Relaxed structures from a DFT study of Zn on Ga's site at the antiphase boundary on (110) in GaAs (F-43m); after sliding sideways from the ideal structure

They can include metastable forms, forms that only their symmetry keeps from distorting, and reference structures, such as a clean host or a free molecule. Many lattices were held, and may come from another functional. Learned potentials proposed many of the starting structures, and made any amorphous part.

A periodic cell with the fault and a point defect at one site (108 As, 107 Ga and 1 Zn atoms, charge -1), relaxed in r2SCAN:
216
Lattice="0 11.3437 0 -12.0318 0 0 0 0 36.1827" pbc="T T T"
As -0.001 10.085 0.941
Ga -10.028 2.989 0.981
Ga -6.017 2.989 0.974
Ga -2.006 2.988 0.982
As -8.021 4.408 0.953
As -4.013 4.407 0.954
As -0.001 4.408 0.958
Ga -10.031 8.665 0.973
Ga -6.017 8.674 0.971
Ga -2.003 8.665 0.972
As -8.026 10.086 0.958
As -4.008 10.087 0.958
Ga -0.002 0.133 2.964
Ga -8.03 0.162 2.966
Ga -4.006 0.162 2.965
As -10.036 1.577 2.991
As -6.018 1.574 2.984
As -1.999 1.576 2.992
Ga -8.018 5.835 2.951
Ga -4.018 5.835 2.952
Ga -0.002 5.826 2.964
As -10.025 7.242 2.977
As -2.01 7.242 2.977
As -6.018 7.259 2.978
As -8.019 4.438 4.949
As -4.018 4.437 4.95
Ga -10.015 3.013 5.013
Ga -6.019 3.022 4.989
Ga -2.022 3.013 5.013
As -0.002 4.418 4.958
Ga -10.053 8.699 4.974
Ga -6.018 8.704 4.985
Ga -1.984 8.698 4.973
As -8.032 10.099 4.962
As -4.004 10.1 4.962
As -0.002 10.106 4.961
As -10.05 1.489 6.95
As -6.019 1.489 6.945
As -1.989 1.49 6.95
As -10.029 7.173 6.948
As -6.019 7.173 6.947
As -2.007 7.174 6.948
Zn -0.005 0.074 7.006
Ga -8.045 0.069 7.052
Ga -3.992 0.069 7.053
Ga -8.026 5.72 7.051
Ga -4.01 5.72 7.051
Ga -0.003 5.715 7.051
Ga -0.003 9.936 8.845
Ga -8.025 4.214 8.943
Ga -4.011 4.214 8.942
Ga -0.002 4.204 8.939
Ga -8.039 9.879 8.926
Ga -3.998 9.879 8.927
As -10.021 2.762 9.039
As -6.019 2.759 9.042
As -2.016 2.762 9.04
As -6.018 8.44 9.047
As -10.045 8.43 9.055
As -1.992 8.429 9.056
Ga -10.044 1.232 10.999
Ga -6.018 1.229 11.002
Ga -1.992 1.232 10.999
As -8.015 5.495 11.045
As -4.02 5.494 11.045
As -0.002 5.498 11.037
Ga -10.021 6.903 11
Ga -6.018 6.913 11.008
Ga -2.014 6.903 11.001
As -0.002 11.148 11.022
As -8.029 11.17 11.03
As -4.007 11.17 11.031
As -10.028 2.672 13.01
As -6.017 2.666 13.014
As -2.006 2.672 13.01
Ga -8.02 4.086 13.037
Ga -4.014 4.086 13.037
Ga -0.001 4.092 13.032
As -10.03 8.348 13.009
As -2.004 8.348 13.01
As -6.017 8.354 13.014
Ga -8.026 9.767 13.03
Ga -4.007 9.767 13.03
Ga -0.001 9.776 13.031
Ga -10.029 1.259 15.022
Ga -6.016 1.253 15.024
Ga -2.004 1.259 15.022
As -8.021 5.512 15.038
As -4.012 5.512 15.038
As 0 5.512 15.037
Ga -10.027 6.931 15.018
Ga -6.016 6.931 15.02
Ga -2.006 6.931 15.018
As -8.024 11.183 15.038
As -4.009 11.183 15.039
As -0.001 11.183 15.045
As -10.026 2.677 17.04
As -6.016 2.675 17.039
As -2.005 2.677 17.039
Ga -8.02 4.096 17.035
Ga -4.011 4.096 17.035
Ga 0 4.097 17.034
As -10.027 8.346 17.039
As -6.016 8.348 17.038
As -2.005 8.346 17.039
Ga -8.022 9.767 17.034
Ga -4.009 9.767 17.034
Ga 0 9.768 17.039
Ga -10.026 1.26 19.048
Ga -6.015 1.259 19.048
Ga -2.004 1.26 19.048
As -8.02 5.513 19.04
As -4.01 5.513 19.04
As 0.001 5.513 19.04
Ga -10.025 6.931 19.048
Ga -6.015 6.932 19.048
Ga -2.004 6.931 19.048
As -8.02 11.184 19.039
As -4.009 11.185 19.039
As 0.001 11.185 19.043
Ga -12.03 4.096 21.037
Ga -8.019 4.096 21.037
Ga -4.009 4.096 21.037
Ga -12.03 9.768 21.039
Ga -8.02 9.768 21.036
Ga -4.009 9.768 21.036
As -10.025 2.677 21.067
As -6.014 2.677 21.066
As -2.004 2.677 21.067
As -10.025 8.348 21.067
As -6.014 8.349 21.066
As -2.004 8.349 21.067
As -12.03 5.496 23.043
As -8.019 5.497 23.043
As -4.009 5.497 23.043
As -12.03 11.169 23.044
As -8.02 11.168 23.043
As -4.009 11.168 23.043
Ga -10.025 1.237 23.066
Ga -6.014 1.237 23.066
Ga -2.004 1.237 23.066
Ga -10.025 6.909 23.066
Ga -6.014 6.91 23.066
Ga -2.004 6.909 23.066
As -10.025 2.755 25.036
As -6.014 2.755 25.036
As -2.004 2.755 25.036
As -10.025 8.427 25.036
As -6.014 8.427 25.036
As -2.003 8.427 25.036
Ga -12.03 4.213 25.142
Ga -8.019 4.213 25.142
Ga -4.009 4.213 25.142
Ga -12.03 9.885 25.142
Ga -8.02 9.885 25.142
Ga -4.009 9.885 25.142
Ga -12.03 0.038 27.035
Ga -8.02 0.038 27.037
Ga -4.009 0.038 27.037
Ga -12.03 5.71 27.036
Ga -8.019 5.709 27.036
Ga -4.009 5.709 27.036
As -10.025 1.496 27.141
As -6.014 1.495 27.141
As -2.004 1.496 27.141
As -10.025 7.167 27.141
As -6.014 7.168 27.141
As -2.004 7.167 27.141
Ga -10.025 3.014 29.112
Ga -6.015 3.013 29.112
Ga -2.004 3.014 29.112
As -12.03 4.426 29.134
As -8.019 4.426 29.134
As -4.01 4.426 29.134
Ga -10.025 8.685 29.111
Ga -6.014 8.685 29.112
Ga -2.004 8.685 29.111
As -12.03 10.097 29.131
As -8.02 10.098 29.134
As -4.009 10.098 29.134
Ga -8.021 0.154 31.142
Ga -4.009 0.154 31.142
Ga 0.001 0.155 31.137
As -10.025 1.574 31.111
As -6.015 1.573 31.111
As -2.005 1.574 31.111
Ga -8.02 5.826 31.141
Ga -4.01 5.826 31.141
Ga 0.001 5.827 31.141
As -10.025 7.245 31.11
As -6.015 7.246 31.111
As -2.005 7.245 31.11
Ga -10.026 2.992 33.13
Ga -6.016 2.99 33.13
Ga -2.005 2.992 33.13
As -8.02 4.41 33.137
As -4.011 4.41 33.137
As 0 4.411 33.138
Ga -10.026 8.662 33.129
Ga -6.016 8.663 33.131
Ga -2.005 8.662 33.129
As -8.021 10.082 33.138
As -4.01 10.082 33.138
As 0 10.081 33.13
Ga -8.024 0.156 35.144
Ga -4.008 0.156 35.143
Ga 0 0.155 35.133
As -10.028 1.577 35.138
As -6.016 1.573 35.138
As -2.005 1.577 35.138
Ga -8.021 5.827 35.143
Ga -4.011 5.827 35.143
Ga 0 5.826 35.145
As -10.026 7.246 35.137
As -6.016 7.248 35.139
As -2.006 7.246 35.137

A periodic cell with the fault and a point defect at one site (108 As, 107 Ga and 1 Zn atoms, charge -1), relaxed in r2SCAN:
216
Lattice="0 11.3437 0 -12.0318 0 0 0 0 36.1827" pbc="T T T"
Ga -10.027 2.97 0.989
Ga -6.023 2.998 0.979
Ga -2 2.998 0.979
As -12.026 4.411 0.965
As -8.029 4.411 0.966
As -4.011 4.411 0.959
Ga -10.027 8.662 0.975
Ga -6.012 8.671 0.965
Ga -2.011 8.671 0.965
As -8.019 10.077 0.951
As -4.011 10.094 0.953
As -0.004 10.076 0.95
Ga -12.004 0.171 2.94
Ga -8.051 0.171 2.941
Ga -4.012 0.177 2.955
As -10.028 1.587 2.996
As -6.027 1.577 2.986
As -1.996 1.577 2.986
Ga -8.01 5.827 2.982
Ga -4.012 5.84 2.96
Ga -0.014 5.827 2.981
As -10.028 7.24 2.98
As -6.015 7.259 2.973
As -2.009 7.259 2.973
Zn -10.03 3.021 4.981
Ga -6.039 3.053 4.976
Ga -1.986 3.052 4.976
As -12.015 4.419 4.951
As -8.043 4.419 4.95
As -4.012 4.424 4.951
Ga -10.027 8.691 4.975
Ga -6.022 8.701 4.977
Ga -2.001 8.702 4.977
As -12.028 10.109 4.951
As -8.027 10.109 4.951
As -4.012 10.107 4.953
As -10.028 1.518 6.932
As -6.028 1.499 6.935
As -1.995 1.499 6.935
As -10.028 7.16 6.94
As -6.018 7.174 6.947
As -2.005 7.174 6.946
Ga -4.012 0.061 7.043
Ga -8.014 5.705 7.016
Ga -4.011 5.72 7.038
Ga -0.009 5.705 7.017
Ga -12.002 0.054 7.054
Ga -8.053 0.055 7.053
Ga -12.021 4.212 8.922
Ga -8.033 4.213 8.921
Ga -4.011 4.21 8.927
Ga -8.017 9.881 8.927
Ga -4.012 9.894 8.932
Ga -0.007 9.88 8.927
As -10.027 2.743 9.048
As -6.021 2.759 9.039
As -2.002 2.759 9.039
As -10.028 8.427 9.039
As -6.01 8.431 9.05
As -2.014 8.431 9.05
Ga -10.027 1.243 11.009
Ga -6.02 1.239 11.002
Ga -2.003 1.239 11.002
As -8.022 5.496 11.031
As -4.012 5.492 11.036
As -0.001 5.496 11.031
Ga -10.028 6.908 11.001
Ga -6.015 6.905 11.006
Ga -2.008 6.905 11.006
As -8.024 11.169 11.034
As -4.012 11.175 11.037
As 0.001 11.168 11.033
As -10.027 2.678 13.02
As -6.019 2.677 13.012
As -2.004 2.677 13.012
Ga -8.023 4.098 13.032
Ga -4.011 4.092 13.035
Ga 0 4.098 13.033
As -10.027 8.349 13.01
As -6.017 8.349 13.012
As -2.007 8.348 13.012
Ga -8.022 9.769 13.032
Ga -4.012 9.768 13.033
Ga -0.001 9.769 13.032
Ga -10.027 1.262 15.026
Ga -6.018 1.26 15.022
Ga -2.005 1.259 15.022
As -8.022 5.515 15.038
As -4.012 5.513 15.038
As -0.001 5.515 15.039
Ga -10.027 6.934 15.021
Ga -6.016 6.933 15.022
Ga -2.007 6.932 15.023
As -8.023 11.185 15.04
As -4.012 11.185 15.039
As 0 11.184 15.04
As -10.027 2.678 17.043
As -6.017 2.676 17.04
As -2.006 2.677 17.039
Ga -8.022 4.098 17.035
Ga -4.011 4.097 17.035
Ga -0.001 4.098 17.036
As -10.027 8.349 17.04
As -6.016 8.348 17.041
As -2.006 8.349 17.041
Ga -8.022 9.769 17.036
Ga -4.011 9.769 17.036
Ga -0.001 9.768 17.036
Ga -6.017 1.26 19.05
Ga -2.005 1.26 19.049
As -8.021 5.513 19.041
As -4.011 5.512 19.041
As -0.001 5.513 19.041
Ga -10.027 6.932 19.049
Ga -2.006 6.932 19.05
As -8.022 11.185 19.041
As -4.011 11.185 19.041
As 0 11.185 19.041
Ga -10.027 1.261 19.051
Ga -6.016 6.932 19.05
Ga -8.021 4.095 21.039
Ga -4.011 4.095 21.039
Ga 0 4.095 21.039
Ga -8.022 9.767 21.038
Ga -4.011 9.767 21.039
Ga 0 9.767 21.039
As -10.027 2.676 21.069
As -6.016 2.676 21.068
As -2.006 2.676 21.068
As -10.027 8.348 21.067
As -6.016 8.348 21.068
As -2.006 8.348 21.068
As -8.021 5.495 23.044
As -4.011 5.495 23.045
As 0 5.495 23.045
As -8.022 11.167 23.044
As -4.011 11.167 23.045
As 0 11.167 23.045
Ga -10.027 1.236 23.068
Ga -6.016 1.236 23.068
Ga -2.005 1.236 23.068
Ga -10.027 6.908 23.068
Ga -6.016 6.908 23.068
Ga -2.006 6.907 23.068
As -10.027 2.753 25.037
As -6.016 2.753 25.037
As -2.005 2.753 25.037
As -10.027 8.425 25.038
As -6.016 8.425 25.037
As -2.005 8.425 25.037
Ga -8.022 4.211 25.144
Ga -4.011 4.211 25.144
Ga 0 4.211 25.145
Ga -8.021 9.883 25.144
Ga -4.011 9.883 25.144
Ga 0 9.883 25.144
Ga -8.021 0.036 27.038
Ga -4.01 0.036 27.039
Ga 0 0.036 27.039
Ga -8.021 5.707 27.039
Ga -4.011 5.707 27.039
Ga 0 5.707 27.039
As -10.026 1.494 27.141
As -6.016 1.493 27.142
As -2.005 1.494 27.142
As -10.027 7.165 27.142
As -6.016 7.165 27.141
As -2.006 7.165 27.142
Ga -10.027 3.012 29.113
Ga -6.016 3.011 29.115
Ga -2.005 3.011 29.115
As -8.021 4.424 29.136
As -4.011 4.423 29.135
As 0 4.424 29.136
Ga -10.027 8.683 29.114
Ga -6.016 8.683 29.114
Ga -2.006 8.683 29.114
As -8.021 10.095 29.134
As -4.011 10.095 29.135
As 0 10.095 29.134
Ga -8.022 0.151 31.142
Ga -4.011 0.152 31.144
Ga 0 0.152 31.143
As -10.026 1.571 31.107
As -6.017 1.571 31.112
As -2.005 1.571 31.112
Ga -8.021 5.825 31.145
Ga -4.011 5.824 31.144
Ga 0 5.826 31.145
As -10.026 7.244 31.112
As -6.015 7.243 31.111
As -2.006 7.244 31.111
Ga -10.027 2.989 33.127
Ga -6.018 2.99 33.132
Ga -2.004 2.99 33.132
As -8.022 4.409 33.14
As -4.011 4.406 33.138
As 0 4.41 33.139
Ga -10.027 8.661 33.133
Ga -6.016 8.661 33.132
Ga -2.006 8.661 33.132
As -8.021 10.08 33.138
As -4.011 10.081 33.14
As 0 10.08 33.137
Ga -12.029 0.156 35.144
Ga -8.025 0.156 35.144
Ga -4.011 0.164 35.142
As -10.027 1.578 35.132
As -6.019 1.578 35.14
As -2.003 1.578 35.14
Ga -4.011 5.823 35.144
As -10.027 7.243 35.139
As -6.015 7.243 35.137
As -2.007 7.242 35.137
Ga -8.022 5.822 35.152
Ga 0 5.822 35.152

A periodic cell with the fault and a point defect at one site (108 As, 107 Ga and 1 Zn atoms, charge -1), relaxed in r2SCAN:
216
Lattice="0 11.3437 0 -12.0318 0 0 0 0 36.1827" pbc="T T T"
As -8.021 4.424 0.947
As -4.014 4.423 0.947
Ga -10.018 2.993 0.996
Ga -6.018 3.006 0.974
Ga -2.017 2.993 0.995
As -0.002 4.408 0.955
Ga -10.055 8.681 0.954
Ga -6.017 8.688 0.967
Ga -1.98 8.681 0.955
As -8.032 10.088 0.962
As -4.003 10.089 0.962
As -0.001 10.095 0.968
Ga -8.045 0.197 2.95
Zn -0.003 0.162 2.944
Ga -8.026 5.845 2.948
Ga -4.009 5.845 2.948
Ga -0.002 5.838 2.948
Ga -3.991 0.196 2.95
As -10.052 1.568 2.976
As -6.018 1.575 2.976
As -1.986 1.568 2.976
As -10.03 7.259 2.975
As -6.018 7.259 2.975
As -2.005 7.259 2.976
Ga -10.016 3.015 4.941
Ga -2.019 3.015 4.942
As -0.001 4.422 4.945
As -8.033 10.1 4.94
As -4.001 10.101 4.94
As -0.001 10.113 4.933
Ga -6.017 3.027 4.965
As -8.019 4.441 4.953
As -4.015 4.44 4.953
Ga -10.057 8.702 4.984
Ga -6.017 8.708 4.97
Ga -1.977 8.701 4.984
As -10.034 1.498 6.929
As -6.017 1.494 6.935
As -1.999 1.497 6.929
As -10.023 7.161 6.944
As -6.017 7.178 6.942
As -2.011 7.161 6.945
Ga -8.029 0.044 7.031
Ga -4.005 0.044 7.032
Ga -0.001 0.019 7.027
Ga -8.016 5.716 7.047
Ga -4.018 5.716 7.047
Ga -0.001 5.709 7.036
Ga -8.02 4.206 8.931
Ga -4.013 4.206 8.931
Ga 0 4.207 8.927
Ga -8.024 9.886 8.926
Ga -4.008 9.887 8.927
Ga 0 9.892 8.936
As -6.016 2.748 9.043
As -10.026 2.75 9.038
As -2.006 2.75 9.038
As -10.029 8.427 9.044
As -6.016 8.434 9.047
As -2.004 8.427 9.045
Ga -10.028 1.236 11.004
Ga -6.016 1.23 11.006
Ga -2.004 1.236 11.004
As -8.021 5.493 11.035
As -4.011 5.493 11.035
As 0 5.493 11.032
Ga -10.026 6.906 11.004
Ga -6.016 6.906 11.004
Ga -2.005 6.906 11.004
As -8.023 11.165 11.035
As -4.009 11.165 11.036
As 0 11.166 11.044
As -10.026 2.675 13.013
As -6.016 2.673 13.012
As -2.005 2.675 13.013
Ga -8.02 4.093 13.035
Ga -4.011 4.093 13.035
Ga 0.001 4.094 13.034
As -10.027 8.345 13.013
As -6.015 8.346 13.012
As -2.004 8.344 13.014
Ga -8.022 9.764 13.035
Ga -4.009 9.764 13.035
Ga 0 9.765 13.041
Ga -10.026 1.258 15.024
Ga -6.015 1.258 15.024
Ga -2.005 1.258 15.024
As -8.02 5.511 15.039
As -4.011 5.511 15.039
As 0.001 5.511 15.039
Ga -10.026 6.929 15.025
Ga -6.015 6.93 15.024
Ga -2.005 6.929 15.025
As -8.021 11.182 15.038
As -4.01 11.183 15.039
As 0.001 11.183 15.043
As -10.025 2.675 17.04
As -6.015 2.675 17.04
As -2.005 2.675 17.04
Ga -8.02 4.095 17.038
Ga -4.01 4.095 17.038
Ga 0.001 4.095 17.038
As -10.025 8.347 17.041
As -6.015 8.347 17.04
As -2.004 8.347 17.041
Ga -8.02 9.767 17.038
Ga -4.01 9.767 17.038
Ga 0.001 9.767 17.04
As -8.02 5.512 19.041
As -4.01 5.512 19.041
As 0.001 5.511 19.041
As -8.02 11.183 19.041
As -4.01 11.184 19.041
As 0.001 11.184 19.042
Ga -10.025 1.259 19.052
Ga -6.015 1.259 19.052
Ga -2.004 1.259 19.052
Ga -10.025 6.931 19.052
Ga -6.015 6.931 19.052
Ga -2.004 6.93 19.052
Ga -8.02 4.094 21.041
Ga -4.01 4.094 21.04
Ga 0.001 4.094 21.04
Ga -8.02 9.766 21.04
Ga -4.009 9.766 21.04
Ga 0.001 9.766 21.04
As -10.025 2.675 21.068
As -6.015 2.675 21.068
As -2.004 2.675 21.068
As -10.025 8.347 21.068
As -6.015 8.347 21.068
As -2.004 8.347 21.068
As -8.02 5.494 23.045
As -4.01 5.494 23.045
As 0.001 5.494 23.045
As -8.02 11.166 23.045
As -4.009 11.166 23.045
As 0.001 11.166 23.044
Ga -10.025 1.235 23.07
Ga -6.015 1.235 23.07
Ga -2.004 1.235 23.07
Ga -10.025 6.906 23.07
Ga -6.015 6.907 23.07
Ga -2.004 6.906 23.07
As -10.025 2.752 25.038
As -6.015 2.752 25.038
As -2.004 2.753 25.038
As -10.026 8.424 25.038
As -6.015 8.425 25.038
As -2.004 8.424 25.037
Ga -8.02 4.21 25.146
Ga -4.01 4.21 25.146
Ga 0.001 4.21 25.146
Ga -8.021 9.882 25.146
Ga -4.009 9.882 25.146
Ga 0.001 9.882 25.144
Ga -8.021 0.036 27.041
Ga -4.009 0.036 27.041
Ga 0.001 0.036 27.037
Ga -8.02 5.708 27.04
Ga -4.01 5.707 27.04
Ga 0.001 5.707 27.041
As -10.026 1.494 27.143
As -6.015 1.493 27.143
As -2.004 1.494 27.143
As -10.026 7.165 27.142
As -6.015 7.166 27.143
As -2.005 7.165 27.142
Ga -10.026 3.012 29.117
Ga -6.015 3.011 29.116
Ga -2.005 3.013 29.117
As -8.02 4.424 29.136
As -4.011 4.424 29.136
As 0.001 4.425 29.137
Ga -10.026 8.683 29.115
Ga -6.015 8.684 29.116
Ga -2.005 8.683 29.115
As -8.021 10.096 29.137
As -4.01 10.096 29.137
As 0 10.096 29.131
Ga -8.023 0.155 31.145
Ga -4.008 0.155 31.145
Ga 0 0.154 31.138
As -10.027 1.574 31.113
As -6.016 1.57 31.112
As -2.004 1.575 31.113
Ga -8.021 5.826 31.144
Ga -4.011 5.826 31.144
Ga 0 5.826 31.147
As -10.026 7.244 31.112
As -6.016 7.246 31.114
As -2.006 7.244 31.111
Ga -10.027 2.988 33.14
Ga -6.016 2.989 33.133
Ga -2.005 2.988 33.14
As -8.02 4.407 33.137
As -4.012 4.407 33.137
As 0 4.408 33.14
Ga -10.03 8.666 33.131
Ga -6.016 8.673 33.13
Ga -2.003 8.666 33.131
As -8.024 10.087 33.142
As -4.008 10.087 33.142
As -0.001 10.086 33.13
As -10.036 1.578 35.148
As -6.017 1.577 35.142
As -1.998 1.578 35.148
Ga -8.017 5.836 35.135
Ga -4.016 5.836 35.136
Ga -0.001 5.829 35.146
As -10.023 7.243 35.133
As -2.01 7.244 35.132
As -6.017 7.26 35.135
Ga -0.001 0.133 35.157
Ga -8.029 0.163 35.151
Ga -4.005 0.163 35.151

A periodic cell with the fault and a point defect at one site (108 As, 107 Ga and 1 Zn atoms, charge -1), relaxed in r2SCAN:
216
Lattice="0 11.3437 0 -12.0318 0 0 0 0 36.1827" pbc="T T T"
Zn -10.029 2.994 0.967
Ga -6.039 3.037 0.962
Ga -1.984 3.036 0.962
As -12.01 4.405 0.951
As -8.046 4.405 0.951
As -4.012 4.413 0.95
Ga -10.027 8.675 0.962
Ga -6.021 8.685 0.961
Ga -2.001 8.685 0.962
As -12.028 10.099 0.951
As -8.025 10.099 0.951
As -4.011 10.097 0.95
Ga -4.011 0.182 2.943
Ga -8.01 5.829 2.914
Ga -4.011 5.843 2.937
Ga -0.011 5.83 2.914
Ga -12.006 0.173 2.959
Ga -8.047 0.173 2.959
As -10.026 1.586 2.966
As -6.026 1.582 2.966
As -1.996 1.582 2.965
As -10.026 7.243 2.97
As -6.014 7.26 2.975
As -2.007 7.26 2.975
As -12.026 4.431 4.936
As -8.027 4.431 4.936
As -4.011 4.43 4.941
As -4.01 10.109 4.947
Ga -10.027 2.998 4.95
Ga -6.022 3.023 4.959
Ga -1.999 3.023 4.959
Ga -10.026 8.686 4.962
Ga -6.011 8.692 4.972
Ga -2.01 8.692 4.972
As -8.016 10.092 4.952
As -0.004 10.091 4.952
As -10.026 1.503 6.944
As -6.017 1.499 6.937
As -2.003 1.5 6.937
As -10.026 7.165 6.938
As -6.014 7.163 6.94
As -2.007 7.163 6.94
Ga -12.028 0.042 7.038
Ga -8.024 0.042 7.038
Ga -4.01 0.047 7.039
Ga -8.022 5.706 7.031
Ga -4.011 5.707 7.038
Ga 0.001 5.706 7.031
Ga -12.03 4.212 8.93
Ga -8.023 4.212 8.93
Ga -4.01 4.208 8.931
Ga -8.021 9.885 8.931
Ga -4.01 9.885 8.929
Ga 0 9.886 8.93
As -6.017 2.754 9.044
As -2.003 2.754 9.044
As -10.026 8.427 9.041
As -6.015 8.427 9.042
As -2.005 8.427 9.042
As -10.026 2.754 9.051
Ga -10.026 1.236 11.011
Ga -6.017 1.235 11.006
Ga -2.004 1.235 11.006
As -8.021 5.497 11.035
As -4.01 5.495 11.035
As 0 5.497 11.035
Ga -10.026 6.909 11.006
Ga -6.015 6.909 11.007
Ga -2.006 6.909 11.007
As -8.021 11.166 11.038
As -4.01 11.167 11.036
As 0.001 11.166 11.038
As -10.026 2.676 13.016
As -6.016 2.675 13.013
As -2.005 2.675 13.013
Ga -8.021 4.095 13.036
Ga -4.011 4.094 13.036
Ga 0 4.095 13.036
As -10.027 8.347 13.014
As -6.016 8.347 13.014
As -2.006 8.347 13.015
Ga -8.021 9.766 13.038
Ga -4.011 9.766 13.037
Ga 0 9.766 13.038
Ga -10.027 1.259 15.027
Ga -6.016 1.259 15.025
Ga -2.006 1.258 15.026
As -8.021 5.511 15.04
As -4.011 5.51 15.04
As -0.001 5.511 15.041
Ga -10.027 6.929 15.026
Ga -6.016 6.93 15.026
Ga -2.006 6.93 15.026
As -8.022 11.183 15.041
As -4.011 11.183 15.041
As 0 11.183 15.041
As -10.027 2.674 17.043
As -6.017 2.673 17.042
As -2.006 2.674 17.042
Ga -8.022 4.094 17.04
Ga -4.011 4.094 17.04
Ga -0.001 4.094 17.04
As -10.027 8.346 17.042
As -6.016 8.345 17.042
As -2.006 8.346 17.042
Ga -8.022 9.766 17.04
Ga -4.011 9.766 17.04
Ga -0.001 9.766 17.04
As -8.022 5.51 19.043
As -4.012 5.51 19.043
As -0.001 5.51 19.042
As -8.022 11.181 19.043
As -4.012 11.182 19.043
As -0.001 11.181 19.043
Ga -10.027 1.257 19.054
Ga -6.017 1.257 19.054
Ga -2.006 1.257 19.054
Ga -10.027 6.929 19.054
Ga -6.017 6.929 19.054
Ga -2.006 6.929 19.054
Ga -8.022 4.093 21.043
Ga -4.012 4.092 21.043
Ga -0.001 4.093 21.043
Ga -8.022 9.764 21.043
Ga -4.012 9.764 21.043
Ga -0.001 9.764 21.043
As -10.028 2.673 21.068
As -6.017 2.673 21.069
As -2.006 2.673 21.069
As -10.028 8.345 21.069
As -6.017 8.345 21.069
As -2.007 8.345 21.069
As -8.022 5.493 23.047
As -4.012 5.492 23.047
As -0.001 5.493 23.047
As -8.022 11.164 23.046
As -4.012 11.165 23.047
As -0.001 11.164 23.046
Ga -10.027 1.234 23.071
Ga -6.017 1.234 23.073
Ga -2.006 1.234 23.073
Ga -10.028 6.905 23.073
Ga -6.017 6.905 23.073
Ga -2.007 6.905 23.073
As -10.028 2.752 25.036
As -6.017 2.751 25.04
As -2.006 2.751 25.04
As -10.028 8.423 25.039
As -6.017 8.424 25.039
As -2.006 8.423 25.039
Ga -8.022 4.21 25.15
Ga -4.011 4.209 25.15
Ga -0.001 4.21 25.15
Ga -8.022 9.881 25.149
Ga -4.011 9.882 25.149
Ga -0.001 9.881 25.149
Ga -8.023 0.035 27.043
Ga -4.011 0.035 27.044
Ga 0 0.035 27.043
Ga -8.022 5.708 27.045
Ga -4.011 5.707 27.044
Ga -0.001 5.707 27.045
As -10.027 1.494 27.141
As -6.017 1.492 27.145
As -2.005 1.492 27.145
As -10.028 7.165 27.145
As -6.016 7.165 27.144
As -2.006 7.165 27.144
Ga -10.027 3.013 29.114
Ga -6.019 3.013 29.119
Ga -2.004 3.013 29.119
As -8.022 4.426 29.139
As -4.011 4.422 29.137
As 0 4.426 29.14
Ga -10.027 8.684 29.121
Ga -6.016 8.684 29.119
Ga -2.006 8.684 29.119
As -8.021 10.096 29.137
As -4.011 10.098 29.14
As -0.001 10.096 29.138
Ga -12.029 0.157 31.146
Ga -8.025 0.157 31.146
Ga -4.011 0.165 31.144
As -10.027 1.578 31.106
As -6.019 1.578 31.116
As -2.003 1.578 31.116
Ga -4.011 5.824 31.146
As -10.027 7.243 31.115
As -6.015 7.242 31.112
As -2.007 7.242 31.113
Ga -8.022 5.823 31.155
Ga 0 5.824 31.155
Ga -10.027 2.97 33.148
Ga -6.023 3 33.139
Ga -2 3 33.139
As -12.025 4.413 33.15
As -8.029 4.413 33.15
As -4.011 4.413 33.143
Ga -10.027 8.664 33.135
Ga -6.012 8.672 33.125
Ga -2.011 8.672 33.125
As -8.018 10.078 33.135
As -4.011 10.095 33.138
As -0.004 10.078 33.135
Ga -12.005 0.175 35.125
Ga -8.049 0.175 35.126
Ga -4.011 0.182 35.139
As -6.026 1.583 35.144
As -1.996 1.583 35.144
Ga -4.011 5.843 35.144
As -10.027 7.244 35.139
As -6.015 7.261 35.132
As -2.007 7.262 35.133
As -10.027 1.59 35.151
Ga -8.011 5.828 35.168
Ga -0.011 5.828 35.168
